Relaxed structures: P4mm BaTiO3(210) on I-42d AgAlTe2(110)

3 cells of BaTiO3(210) on 2 of AgAlTe2(110), with [1-20] along [1-10]; the film is strained by +0.8% and −0.7% in the plane and +0.5% along its normal. The learned potential PET-MAD placed the film on the substrate, for up to three pairs of terminations. DFT then relaxed up to 6 Å on each side of the interface, with the rest of the substrate held and the rest of the film rigid, and the same atoms of each slab alone.

The strained slab of P4mm BaTiO3(210) alone (33 Ba, 99 O and 33 Ti atoms), relaxed in r2SCAN+rVV10:
165
Lattice="5.355 7.1874 0 -9.6467 7.1874 0 0 0 32" pbc="T T F"
O 3.591 8.246 6.521
O 0.377 10.641 6.52
O -2.839 13.037 6.52
O 2.26 3.315 6.952
O -0.955 5.711 6.952
Ti 4.881 6.924 6.951
O -4.171 8.107 6.952
Ti 1.666 9.32 6.952
Ti -1.55 11.716 6.951
Ba -0.276 3.282 7.616
Ba -3.492 5.678 7.616
Ba -6.707 8.073 7.616
O 4 5.626 7.694
O 0.785 8.021 7.695
O -2.431 10.417 7.694
O 0.254 0.555 8.365
O -2.961 2.951 8.366
Ti 2.774 4.114 8.399
O -6.177 5.347 8.365
Ti -0.441 6.51 8.399
Ti -3.657 8.906 8.399
O 1.316 5.314 8.635
O -1.9 7.71 8.635
O -5.115 10.106 8.635
O 1.834 2.677 9.503
O -1.381 5.073 9.503
O -4.597 7.469 9.503
Ba 2.83 7.47 9.537
Ba -0.385 9.866 9.537
Ba -3.601 12.262 9.536
O -0.789 2.457 10.302
O -4.004 4.853 10.302
O -7.22 7.249 10.302
Ti 0.709 1.379 10.44
Ti -2.507 3.775 10.439
O 3.492 4.923 10.429
Ti -5.722 6.171 10.44
O 0.277 7.319 10.429
O -2.939 9.715 10.429
Ba 0.746 4.687 11.226
Ba -2.47 7.083 11.226
O 5.122 7.098 11.18
Ba -5.685 9.479 11.226
O 1.906 9.494 11.18
O -1.31 11.889 11.18
Ti 3.827 5.568 12.128
Ti 0.612 7.964 12.128
Ti -2.604 10.36 12.128
O 1.329 2.018 12.193
O -1.886 4.414 12.193
O -5.102 6.81 12.193
O 2.43 6.782 12.165
O -0.786 9.178 12.165
O -4.001 11.573 12.165
Ba -1.442 1.756 13.041
Ba -4.657 4.152 13.041
O 2.946 4.189 13.044
Ba -7.873 6.548 13.041
O -0.27 6.585 13.044
O -3.485 8.981 13.044
Ti 1.685 2.693 13.915
Ti -1.53 5.089 13.915
Ti -4.746 7.485 13.915
O 0.288 3.907 13.953
O -2.928 6.303 13.953
O 4.542 6.331 13.981
O -6.143 8.698 13.953
O 1.327 8.726 13.981
O -1.889 11.122 13.981
O 0.804 1.314 14.832
O -2.412 3.71 14.832
O -5.627 6.106 14.832
Ba 1.771 6.068 14.828
Ba -1.444 8.464 14.828
Ba -4.66 10.86 14.828
Ti 4.898 7.006 15.703
O 3.501 8.219 15.74
Ti 1.683 9.402 15.703
O 0.285 10.615 15.74
Ti -1.533 11.797 15.703
O -2.93 13.011 15.74
O 2.4 3.456 15.768
O -0.815 5.851 15.768
O -4.031 8.247 15.768
Ba -0.371 3.194 16.616
Ba -3.586 5.589 16.616
O 4.017 5.627 16.619
Ba -6.802 7.985 16.616
O 0.801 8.022 16.619
O -2.414 10.418 16.619
Ti 2.756 4.131 17.49
O 1.359 5.344 17.528
Ti -0.459 6.527 17.49
O -1.857 7.74 17.528
Ti -3.675 8.922 17.49
O -5.072 10.136 17.528
O 0.258 0.581 17.556
O -2.957 2.977 17.556
O -6.173 5.372 17.556
O 1.875 2.752 18.407
O -1.341 5.147 18.407
O -4.556 7.543 18.407
Ba 2.842 7.506 18.403
Ba -0.373 9.902 18.403
Ba -3.589 12.298 18.403
Ti 0.614 1.256 19.278
O -0.783 2.47 19.315
Ti -2.601 3.652 19.278
O -3.999 4.865 19.315
O 3.471 4.893 19.343
Ti -5.817 6.048 19.278
O -7.214 7.261 19.315
O 0.256 7.289 19.343
O -2.96 9.685 19.343
Ba 0.7 4.631 20.191
Ba -2.515 7.027 20.191
O 5.088 7.064 20.194
Ba -5.731 9.423 20.191
O 1.872 9.46 20.194
O -1.343 11.856 20.194
O 1.322 2.002 21.098
O -1.894 4.398 21.098
Ti 3.82 5.569 21.082
O -5.109 6.794 21.098
O 2.412 6.767 21.114
Ti 0.604 7.965 21.082
O -0.804 9.162 21.114
Ti -2.612 10.361 21.082
O -4.019 11.558 21.114
Ba -1.396 1.798 21.938
Ba -4.611 4.194 21.938
Ba -7.827 6.59 21.938
O 2.947 4.185 21.999
O -0.269 6.581 21.999
O -3.484 8.977 21.999
O 4.539 6.336 22.842
O 1.324 8.732 22.842
O -1.892 11.127 22.842
Ti 1.794 2.762 22.889
O 0.269 3.924 22.874
Ti -1.422 5.158 22.889
O -2.946 6.32 22.874
Ti -4.637 7.553 22.889
O -6.162 8.716 22.874
O 0.832 1.349 23.86
O -2.383 3.744 23.86
O -5.599 6.14 23.86
Ba 1.788 6.075 24.023
Ba -1.428 8.471 24.023
Ba -4.644 10.867 24.023
Ti 4.936 6.959 24.507
Ti 1.721 9.354 24.507
Ti -1.495 11.75 24.507
O 2.318 3.346 24.622
O -0.897 5.742 24.622
O -4.113 8.137 24.622
O 3.599 8.408 24.711
O 0.383 10.803 24.711
O -2.832 13.199 24.711
Ba -0.255 3.288 25.342
Ba -3.471 5.684 25.342
Ba -6.686 8.08 25.342
O 4.121 5.773 25.46
O 0.905 8.169 25.46
O -2.311 10.565 25.46

The interface (18 Ag, 18 Al, 33 Ba, 99 O, 36 Te and 33 Ti atoms), relaxed in r2SCAN+rVV10:
237
Lattice="5.355 7.1874 0 -9.6467 7.1874 0 0 0 53.76" pbc="T T F"
Te 0.201 2.845 6.978
Te -1.945 10.032 6.978
Te -4.881 6.291 7.625
Te 2.62 6.29 7.625
Ag -0.341 0.499 8.246
Al 2.142 3.804 8.24
Ag -2.487 7.686 8.246
Al -0.003 10.992 8.24
Ag -0.656 3.458 9.527
Ag -2.802 10.646 9.527
Te -3.523 2.705 9.715
Te -5.669 9.892 9.715
Al -5.912 7.269 9.803
Al 1.588 7.269 9.803
Te -8.35 6.293 9.95
Te -0.849 6.293 9.95
Te -4.636 6.362 11.939
Te 2.865 6.362 11.939
Al 0 0 12.03
Ag -4.823 3.594 12.03
Ag 2.677 3.594 12.03
Al -2.146 7.187 12.03
Te 0.079 2.622 12.121
Te -2.067 9.81 12.121
Te -0.994 6.216 14.179
Te -3.14 13.403 14.179
Al -1.073 3.594 14.27
Ag -5.896 7.187 14.27
Ag 1.605 7.187 14.27
Al -3.219 10.781 14.27
Te -3.563 2.768 14.361
Te -5.709 9.956 14.361
Te 0.187 2.768 16.42
Te -1.959 9.956 16.42
Ag 0 0 16.511
Al -4.823 3.594 16.511
Al 2.677 3.594 16.511
Ag -2.146 7.187 16.511
Te -4.745 6.216 16.602
Te 2.756 6.216 16.602
Te -5.818 9.81 18.661
Te 1.683 9.81 18.661
Ag -1.073 3.594 18.752
Te -8.386 6.362 18.843
Te -0.886 6.362 18.843
Al -5.896 7.187 18.752
Al 1.605 7.187 18.752
Ag -3.219 10.781 18.752
Te 2.925 6.289 20.84
Te -4.598 6.314 20.87
Te 0.14 2.641 21.033
Al -9.628 7.21 20.971
Al -2.099 7.151 21.037
Te -2.127 9.772 21.073
Ag -6.854 10.696 21.136
Ag 0.487 10.722 21.079
Al -1.068 3.635 23.145
Te -3.139 13.266 23.054
Te -0.993 6.254 23.24
Al -3.398 10.623 23.221
Ag 1.753 6.817 23.255
Ag -5.834 6.869 23.313
Te 1.881 9.713 23.265
Te -5.821 9.716 23.508
Al -5.229 4.169 24.215
Ag 4.628 7.359 24.56
Te 0.042 2.798 25.321
Te -1.899 10.126 25.304
Te -4.513 6.149 25.599
Te 2.562 6.08 25.747
Ag -1.956 7.316 25.753
Al -6.991 10.678 25.764
O -6.527 9.972 27.257
O -2.92 7.82 27.809
Ba -4.007 3.272 27.882
O 0.097 5.555 27.859
Ba -7.212 5.684 27.871
Ba -0.852 0.836 27.983
O 0.811 2.98 28.728
O -2.493 5.255 28.69
O -5.584 7.773 28.701
O -1.238 10.341 28.729
Ti -0.769 4.415 28.824
Ti -3.962 6.769 28.823
O 1.937 7.953 28.772
Ti -7.26 9.141 28.821
O -4.459 12.686 28.751
Ba -3.954 10.014 29.275
Ba 2.365 5.321 29.385
O -8.222 7.636 29.352
Ba -0.769 7.666 29.391
O -1.847 2.751 29.492
O -5.075 5.196 29.455
O -6.576 9.871 30.34
Ti 2.359 8.594 30.416
Ti -0.846 10.963 30.392
Ti -4.092 13.268 30.442
O -0.235 5.014 30.494
O -3.406 7.391 30.468
O 4.107 7.356 30.492
O 0.862 9.799 30.482
O -2.346 12.203 30.46
O -1.826 9.569 31.334
Ba 0.245 2.37 31.39
Ba -2.951 4.76 31.382
Ba -6.151 7.147 31.365
O 1.405 7.145 31.362
O -5.002 11.939 31.361
O 2.007 4.512 32.194
O -1.231 6.935 32.227
O -4.451 9.32 32.198
O -2.324 2.166 32.277
O -5.542 4.575 32.271
Ti 0.211 5.8 32.276
O -8.738 6.968 32.258
Ti -2.998 8.184 32.27
Ti -6.201 10.57 32.285
O -0.693 4.345 33.114
Ba 3.482 6.71 33.127
O -3.916 6.754 33.102
O -7.121 9.141 33.06
Ba 0.271 9.104 33.126
Ba -2.922 11.488 33.129
O -0.155 1.649 34.038
Ti -1.974 2.831 34
O -3.371 4.044 34.038
Ti -5.189 5.227 34
O -6.587 6.44 34.038
Ti -8.405 7.622 34
O 0.883 6.468 34.066
O -2.332 8.864 34.066
O -5.548 11.26 34.066
Ba 1.328 3.81 34.913
Ba -1.887 6.206 34.913
Ba -5.103 8.602 34.913
O 2.5 8.639 34.916
O -0.715 11.035 34.916
O -3.931 13.431 34.916
O 3.058 5.961 35.825
Ti 1.24 7.143 35.788
O -0.158 8.357 35.825
Ti -1.976 9.539 35.788
O -3.373 10.753 35.825
Ti -5.192 11.935 35.788
O -1.258 3.593 35.853
O -4.474 5.989 35.853
O -7.69 8.385 35.853
Ba -0.814 0.935 36.701
Ba -4.029 3.331 36.701
Ba -7.245 5.727 36.701
O 0.358 5.764 36.704
O -2.857 8.16 36.704
O -6.073 10.556 36.704
O 0.916 3.086 37.613
Ti -0.903 4.268 37.575
O -2.3 5.482 37.613
Ti -4.118 6.664 37.575
O -5.516 7.878 37.613
O 1.955 7.905 37.641
Ti -7.334 9.06 37.575
O -1.261 10.301 37.641
O -4.477 12.697 37.641
O -1.784 2.889 38.492
Ba 2.399 5.248 38.488
O -4.999 5.285 38.492
Ba -0.816 7.643 38.488
O -8.215 7.681 38.492
Ba -4.032 10.039 38.488
O -0.187 5.03 39.428
O -3.403 7.426 39.428
O 4.129 7.399 39.4
Ti 2.311 8.581 39.363
O -6.619 9.822 39.428
O 0.913 9.794 39.4
Ti -0.905 10.976 39.363
O -2.303 12.19 39.4
Ti -4.121 13.372 39.363
Ba 0.257 2.373 40.276
Ba -2.958 4.769 40.276
Ba -6.174 7.164 40.276
O 1.429 7.202 40.279
O -1.786 9.597 40.279
O -5.002 11.993 40.279
O -2.329 2.156 41.216
O 1.987 4.524 41.188
O -5.545 4.551 41.216
Ti 0.168 5.706 41.15
O -8.761 6.947 41.216
O -1.229 6.919 41.188
Ti -3.047 8.101 41.15
O -4.444 9.315 41.188
Ti -6.263 10.497 41.15
O -0.749 4.272 42.076
Ba 3.443 6.634 42.106
O -3.965 6.668 42.076
Ba 0.227 9.03 42.106
O -7.18 9.063 42.076
Ba -2.988 11.425 42.106
Ti -1.961 2.82 42.893
Ti -5.177 5.215 42.893
O 0.839 6.392 42.885
Ti -8.392 7.611 42.893
O -2.376 8.787 42.885
O -5.592 11.183 42.885
O -0.148 1.655 43.041
O -3.364 4.051 43.041
O -6.58 6.447 43.041
Ba 1.417 3.913 43.789
Ba -1.799 6.309 43.789
O 2.518 8.643 43.829
Ba -5.014 8.705 43.789
O -0.698 11.039 43.829
O -3.913 13.434 43.829
O 3.056 5.966 44.702
O -0.16 8.361 44.702
O -3.375 10.757 44.702
Ti 1.362 7.285 44.919
Ti -1.854 9.681 44.919
Ti -5.069 12.076 44.919
O -1.257 3.564 45.005
O -4.472 5.96 45.005
O -7.688 8.356 45.005
O 0.311 5.713 45.647
O -2.905 8.109 45.647
O -6.12 10.504 45.647
Ba -0.819 0.883 45.726
Ba -4.034 3.279 45.726
Ba -7.25 5.675 45.726
Ti -0.678 4.492 46.399
Ti -3.893 6.888 46.399
O 2.02 8.017 46.356
Ti -7.109 9.284 46.399
O -1.195 10.413 46.356
O -4.411 12.808 46.356
O 0.897 2.973 46.838
O -2.318 5.369 46.838
O -5.534 7.765 46.838

The strained slab of P4mm BaTiO3(210) alone (33 Ba, 99 O and 33 Ti atoms), relaxed in r2SCAN+rVV10:
165
Lattice="5.355 7.1874 0 -9.6467 7.1874 0 0 0 33.6" pbc="T T F"
O 0.146 5.457 7.281
O -3.07 7.853 7.281
O -6.285 10.248 7.281
Ba -0.773 0.894 7.459
Ba -3.988 3.29 7.459
Ba -7.204 5.686 7.459
O 0.742 2.894 8.157
O -2.474 5.29 8.157
O -5.689 7.686 8.157
O 1.977 7.929 8.16
O -1.238 10.324 8.16
O -4.454 12.72 8.16
Ti -0.716 4.367 8.312
Ti -3.931 6.763 8.312
Ti -7.147 9.159 8.312
Ba 2.43 5.224 8.751
Ba -0.785 7.62 8.751
Ba -4.001 10.016 8.751
O -1.862 2.76 8.896
O -5.077 5.156 8.896
O -8.293 7.552 8.896
O 4.077 7.367 9.911
Ti 2.364 8.502 9.864
O 0.862 9.763 9.911
Ti -0.851 10.898 9.864
O -2.354 12.159 9.911
Ti -4.067 13.294 9.864
O -0.194 4.992 9.956
O -3.409 7.388 9.956
O -6.625 9.784 9.956
O 1.413 7.143 10.796
O -1.802 9.539 10.796
O -5.018 11.935 10.796
Ba 0.27 2.335 10.851
Ba -2.945 4.731 10.851
Ba -6.161 7.127 10.851
O -2.32 2.151 11.726
O -5.536 4.547 11.726
O 1.998 4.508 11.687
Ti 0.219 5.762 11.746
O -8.751 6.942 11.726
O -1.217 6.904 11.687
Ti -2.996 8.157 11.746
O -4.433 9.3 11.687
Ti -6.212 10.553 11.746
O -0.691 4.328 12.574
O -3.907 6.724 12.574
Ba 3.496 6.68 12.584
O -7.123 9.12 12.574
Ba 0.281 9.076 12.584
Ba -2.935 11.472 12.584
O -0.149 1.627 13.502
Ti -1.967 2.81 13.465
O -3.364 4.023 13.502
Ti -5.182 5.205 13.465
O -6.58 6.419 13.502
O 0.89 6.447 13.53
Ti -8.398 7.601 13.465
O -2.325 8.842 13.53
O -5.541 11.238 13.53
Ba 1.335 3.789 14.378
Ba -1.88 6.185 14.378
Ba -5.096 8.58 14.378
O 2.507 8.618 14.381
O -0.708 11.014 14.381
O -3.924 13.409 14.381
O -1.252 3.572 15.318
O 3.064 5.94 15.29
O -4.467 5.968 15.318
Ti 1.246 7.122 15.252
O -0.151 8.335 15.29
O -7.683 8.363 15.318
Ti -1.969 9.518 15.252
O -3.367 10.731 15.29
Ti -5.185 11.914 15.252
Ba -0.807 0.914 16.166
Ba -4.022 3.31 16.166
Ba -7.238 5.706 16.166
O 0.365 5.743 16.169
O -2.85 8.139 16.169
O -6.066 10.534 16.169
Ti -0.896 4.247 17.04
Ti -4.111 6.643 17.04
Ti -7.327 9.039 17.04
O 0.922 3.065 17.077
O -2.293 5.461 17.077
O -5.509 7.856 17.077
O 1.961 7.884 17.105
O -1.254 10.28 17.105
O -4.47 12.676 17.105
O -1.777 2.868 17.956
Ba 2.406 5.226 17.953
O -4.992 5.264 17.956
Ba -0.809 7.622 17.953
O -8.208 7.659 17.956
Ba -4.025 10.018 17.953
Ti 2.317 8.559 18.827
Ti -0.898 10.955 18.827
Ti -4.114 13.351 18.827
O -0.181 5.009 18.893
O -3.396 7.405 18.893
O 4.136 7.377 18.865
O -6.612 9.801 18.893
O 0.92 9.773 18.865
O -2.296 12.169 18.865
Ba 0.264 2.351 19.741
Ba -2.951 4.747 19.741
Ba -6.167 7.143 19.741
O 1.436 7.18 19.744
O -1.779 9.576 19.744
O -4.995 11.972 19.744
Ti 0.175 5.684 20.615
Ti -3.04 8.08 20.615
Ti -6.256 10.476 20.615
O -2.323 2.134 20.68
O -5.538 4.53 20.68
O 1.994 4.502 20.652
O -8.754 6.926 20.68
O -1.222 6.898 20.652
O -4.438 9.294 20.652
O -0.742 4.25 21.541
O -3.958 6.646 21.541
O -7.173 9.042 21.541
Ba 3.45 6.613 21.571
Ba 0.234 9.008 21.571
Ba -2.981 11.404 21.571
O 0.846 6.37 22.35
O -2.369 8.766 22.35
O -5.585 11.162 22.35
Ti -1.954 2.798 22.358
Ti -5.17 5.194 22.358
Ti -8.385 7.59 22.358
O -0.142 1.634 22.506
O -3.357 4.03 22.506
O -6.573 6.426 22.506
Ba 1.424 3.892 23.254
Ba -1.792 6.288 23.254
O 2.525 8.622 23.294
Ba -5.007 8.684 23.254
O -0.691 11.017 23.294
O -3.906 13.413 23.294
O 3.062 5.944 24.167
O -0.153 8.34 24.167
O -3.369 10.736 24.167
Ti 1.369 7.263 24.384
Ti -1.847 9.659 24.384
Ti -5.063 12.055 24.384
O -1.25 3.543 24.469
O -4.465 5.939 24.469
O -7.681 8.335 24.469
O 0.318 5.691 25.112
O -2.898 8.087 25.112
O -6.113 10.483 25.112
Ba -0.812 0.862 25.19
Ba -4.027 3.258 25.19
Ba -7.243 5.654 25.19
O 2.027 7.996 25.82
O -1.188 10.391 25.82
O -4.404 12.787 25.82
Ti -0.671 4.471 25.864
Ti -3.886 6.867 25.864
Ti -7.102 9.262 25.864
O 0.904 2.952 26.303
O -2.311 5.348 26.303
O -5.527 7.743 26.303
